Relaxed crystal structures

AsTeSe4 (C2/m), relaxed in r2SCAN+D4:
{"group": "C2/m", "cell": {"a": 12.567, "b": 3.756, "c": 6.5, "beta": 99.69}, "sites": [["As", "2a", 0, 0, 0], ["Te", "2d", 0, 0.5, 0.5], ["Se", "4i", 0.1346, 0, 0.363], ["Se", "4i", 0.3699, 0, 0.1111]]}

PtTe2 (P-3m1), relaxed in r2SCAN+D4:
{"group": "P-3m1", "cell": {"a": 4.043, "c": 5.33}, "sites": [["Pt", "1a", 0, 0, 0], ["Te", "2d", "1/3", "2/3", 0.2555]]}

IrTe2 (P-3m1), relaxed in r2SCAN+D4:
{"group": "P-3m1", "cell": {"a": 3.945, "c": 5.433}, "sites": [["Ir", "1a", 0, 0, 0], ["Te", "2d", "1/3", "2/3", 0.2511]]}

HfTeSe (P3m1), relaxed in r2SCAN+D4:
{"group": "P3m1", "cell": {"a": 3.876, "c": 6.601}, "sites": [["Hf", "1a", 0, 0, 0], ["Te", "1b", "1/3", "2/3", 0.2763], ["Se", "1c", "2/3", "1/3", 0.779]]}

Ac4Ir2Cl (R-3m), relaxed in r2SCAN+D4:
{"group": "R-3m", "cell": {"a": 4.338, "c": 43.815}, "sites": [["Ac", "6c", 0, 0, 0.1234], ["Ac", "6c", 0, 0, 0.2813], ["Ir", "6c", 0, 0, 0.4215], ["Cl", "3a", 0, 0, 0]]}

HfTeSe (P21/m), relaxed in r2SCAN+D4:
{"group": "P2_1/m", "cell": {"a": 6.709, "b": 3.88, "c": 6.745, "beta": 92.08}, "sites": [["Hf", "2e", 0.2411, 0.25, 0.0034], ["Te", "2e", 0.5925, 0.25, 0.2628], ["Se", "2e", 0.907, 0.25, 0.7748]]}
